Relaxed point defects in TiFe (Pm-3m)

Each is one defect in a periodic cell, named by the atoms that it adds and removes. Nearby atoms may have rearranged, and its site needn't be the most stable one. Unless it was free, the lattice is the bulk crystal's, which may come from another functional.

Na in place of one Fe atom (Fe31NaTi32), relaxed in r2SCAN:
64
Lattice="5.8757 -5.8757 -5.8757 5.8757 5.8757 -5.8757 5.8757 5.8757 5.8757" pbc="T T T"
Fe 7.349 1.471 -7.343
Fe 10.277 1.471 -7.334
Ti 5.882 0.01 -5.872
Ti 8.815 0.01 -5.872
Ti 5.882 2.932 -5.872
Ti 8.815 2.932 -5.872
Ti 11.758 2.937 -5.866
Fe 7.349 -1.438 -4.405
Fe 4.411 1.471 -4.405
Fe 7.349 1.471 -4.405
Fe 10.286 1.471 -4.405
Fe 7.349 4.38 -4.405
Fe 10.296 4.399 -4.405
Fe 13.224 4.409 -4.405
Ti 5.85 -2.906 -2.907
Ti 5.882 0.01 -2.939
Ti 8.815 0.01 -2.939
Ti 5.882 2.932 -2.939
Ti 8.815 2.932 -2.939
Ti 11.758 2.937 -2.945
Ti 5.85 5.849 -2.907
Ti 8.847 5.848 -2.907
Ti 11.764 5.881 -2.939
Ti 14.685 5.88 -2.939
Fe 4.411 -1.467 -1.468
Fe 7.349 -1.457 -1.458
Fe 4.42 1.471 -1.477
Fe 7.349 1.471 -1.468
Fe 10.277 1.471 -1.477
Fe 4.41 4.409 -1.467
Fe 7.349 4.399 -1.458
Fe 10.286 4.409 -1.468
Fe 13.224 4.418 -1.477
Fe 10.296 7.347 -1.458
Fe 7.349 7.347 -1.439
Ti 2.971 -0.027 -0.028
Ti 5.888 0.005 0.004
Ti 8.81 0.005 0.004
Ti 5.888 2.937 0.004
Ti 8.809 2.937 0.004
Ti 2.971 2.969 -0.028
Ti 11.726 2.969 -0.028
Ti 5.882 5.881 0.009
Ti 8.815 5.881 0.01
Ti 8.815 8.813 0.009
Na 1.473 1.471 1.47
Fe 4.439 1.471 1.47
Fe 7.349 1.471 1.47
Fe 10.257 1.471 1.47
Fe 4.42 4.419 1.47
Fe 7.349 4.409 1.47
Fe 10.277 4.418 1.47
Fe 7.349 7.347 1.47
Fe 10.277 10.275 1.47
Ti 5.888 2.937 2.937
Ti 8.809 2.937 2.937
Ti 5.882 5.881 2.931
Ti 8.815 5.881 2.931
Ti 8.815 8.813 2.931
Ti 2.971 2.969 2.969
Fe 4.41 4.409 4.408
Fe 7.349 4.399 4.399
Fe 7.349 7.347 4.379
Ti 5.85 5.849 5.848
